Relaxed structures: P63/mcm Zr5Al3C(10-10) on Fd-3m ZnGa2O4(110)

1 cell of Zr5Al3C(10-10) on 1 of ZnGa2O4(110), with [0001] along [1-10]; the film is strained by +4.8% and +0.3% in the plane and −1.7% along its normal. The learned potential PET-MAD placed the film on the substrate, for up to three pairs of terminations. DFT then relaxed up to 6 Å on each side of the interface, with the rest of the substrate held and the rest of the film rigid, and the same atoms of each slab alone.

The interface (12 Al, 4 C, 28 Ga, 56 O, 14 Zn and 20 Zr atoms), relaxed in r2SCAN+rVV10:
134
Lattice="5.8848 0 0 0 8.3223 0 0 0 48" pbc="T T F"
O 2.953 4.869 6.868
O 2.944 1.288 7.249
Ga 2.947 3.179 7.292
Zn 2.944 6.181 8.262
O 1.551 2.928 8.618
O 4.336 2.924 8.623
O 1.428 7.407 8.573
O 4.459 7.407 8.573
Ga 1.605 0.915 8.651
Ga 4.281 0.913 8.653
Zn 0 3.943 8.876
O 0.002 0.962 9.757
Ga 0.002 7.223 9.83
O 2.943 1.165 10.022
Ga 2.942 3.124 10.104
O 2.942 5.07 10.134
O 0.001 5.299 10.146
Zn 0 2.032 11.468
O 1.576 3.222 11.505
O 4.307 3.221 11.505
Ga 1.485 5.237 11.486
Ga 4.399 5.237 11.485
O 1.31 7.183 11.47
O 4.574 7.184 11.471
Zn 2.942 8.228 11.544
O 2.942 5.106 12.815
O 0 5.296 12.815
Ga 2.942 3.121 12.949
Ga 0 7.282 12.949
O 0 0.945 13.084
O 2.942 1.135 13.084
Ga 1.471 1.04 14.42
Ga 4.414 1.04 14.42
O 1.605 3.026 14.42
O 4.279 3.026 14.42
Zn 0 4.161 14.42
Zn 2.942 6.242 14.42
O 1.337 7.377 14.42
O 4.548 7.377 14.42
O 0 0.945 15.757
O 2.942 1.135 15.757
Ga 2.942 3.121 15.892
Ga 0 7.282 15.892
O 2.942 5.106 16.026
O 0 5.296 16.026
Zn 2.942 0 17.363
Zn 0 2.081 17.363
O 1.605 3.216 17.363
O 4.279 3.216 17.363
Ga 1.471 5.202 17.363
Ga 4.414 5.202 17.363
O 1.337 7.187 17.363
O 4.548 7.187 17.363
O 2.942 5.106 18.7
O 0 5.296 18.7
Ga 2.942 3.121 18.834
Ga 0 7.282 18.834
O 0 0.945 18.968
O 2.942 1.135 18.968
Ga 1.471 1.04 20.305
Ga 4.414 1.04 20.305
O 1.605 3.026 20.305
O 4.279 3.026 20.305
Zn 0 4.161 20.305
Zn 2.942 6.242 20.305
O 1.337 7.377 20.305
O 4.548 7.377 20.305
O 0 0.945 21.642
O 2.942 1.135 21.642
Ga 2.942 3.121 21.776
Ga 0 7.282 21.776
O 2.942 5.106 21.911
O 0 5.296 21.911
O 1.608 3.198 23.223
O 4.286 3.208 23.206
Ga 1.458 5.207 23.233
Ga 4.431 5.202 23.242
Zn 2.956 8.293 23.23
Zn 5.884 2.077 23.253
O 1.327 7.201 23.261
O 4.57 7.188 23.279
O 2.928 5.121 24.508
Ga 2.953 3.13 24.648
O 0.011 5.271 24.594
Ga 0.024 7.213 24.816
O 0.01 0.966 24.913
O 3.016 1.114 24.896
O 4.253 3.249 26.045
Zn 2.996 6.333 25.968
Ga 1.509 1.037 26.106
O 1.633 2.987 26.101
Ga 4.459 1.057 26.201
O 1.389 7.42 26.186
O 4.613 7.358 26.268
Zn 5.87 4.313 26.424
Ga 2.955 3.448 27.472
O 2.911 5.447 27.759
O 1.525 0.825 28.012
Zr 5.803 7.575 28.364
Al 1.139 5.062 28.54
Al 4.429 1.641 28.665
Zr 2.75 7.427 28.79
Zr 1.41 2.292 29.701
Zr 4.319 4.234 29.814
Al 4.417 6.743 31.154
Al 1.255 8.168 31.209
Zr 4.324 1.444 31.34
C 2.847 3.295 31.294
C 5.795 3.294 31.305
Zr 1.386 5.137 31.336
Zr 1.373 2.354 32.858
Zr 4.327 4.239 32.883
Zr 2.839 7.454 33.645
Zr 5.782 7.455 33.65
Al 4.308 1.6 34.143
Al 1.368 4.986 34.145
Al 1.372 0.826 35.503
Al 4.307 5.758 35.498
Zr 2.84 3.293 36.001
Zr 5.782 3.294 35.995
Zr 4.315 0.033 36.757
Zr 1.369 6.549 36.757
Al 4.322 2.459 38.321
Al 1.357 4.122 38.318
C 2.841 7.452 38.331
C 5.783 7.451 38.333
Zr 1.373 0.997 38.36
Zr 4.311 5.583 38.356
Zr 4.315 0.044 39.873
Zr 1.37 6.531 39.874
Zr 2.836 3.293 40.586
Zr 5.79 3.295 40.606
Al 1.372 0.836 41.186
Al 4.307 5.742 41.189

The strained slab of P63/mcm Zr5Al3C(10-10) alone (12 Al, 4 C and 20 Zr atoms), relaxed in r2SCAN+rVV10:
36
Lattice="5.8848 0 0 0 8.3223 0 0 0 25.92" pbc="T T F"
Al 4.331 1.586 6.567
Al 1.393 5.043 6.566
Zr 5.803 7.473 7.148
Zr 2.86 7.476 7.162
Zr 1.388 2.401 7.888
Zr 4.332 4.227 7.889
Zr 4.329 1.46 9.42
C 2.859 3.314 9.416
C 5.802 3.313 9.417
Zr 1.39 5.167 9.421
Al 4.337 6.642 9.455
Al 1.381 8.308 9.454
Zr 1.388 2.414 11.018
Zr 4.331 4.213 11.018
Zr 2.859 7.475 11.784
Zr 5.802 7.476 11.79
Al 4.327 1.621 12.282
Al 1.388 5.007 12.284
Al 1.391 0.847 13.642
Al 4.326 5.779 13.637
Zr 2.859 3.314 14.14
Zr 5.801 3.315 14.134
Zr 4.334 0.054 14.896
Zr 1.388 6.57 14.896
Zr 1.392 1.018 16.499
Al 4.341 2.481 16.46
Al 1.377 4.143 16.457
Zr 4.331 5.604 16.495
C 2.861 7.473 16.47
C 5.803 7.472 16.472
Zr 4.334 0.065 18.013
Zr 1.389 6.552 18.013
Zr 2.855 3.314 18.725
Zr 5.809 3.316 18.745
Al 1.392 0.858 19.325
Al 4.326 5.764 19.328
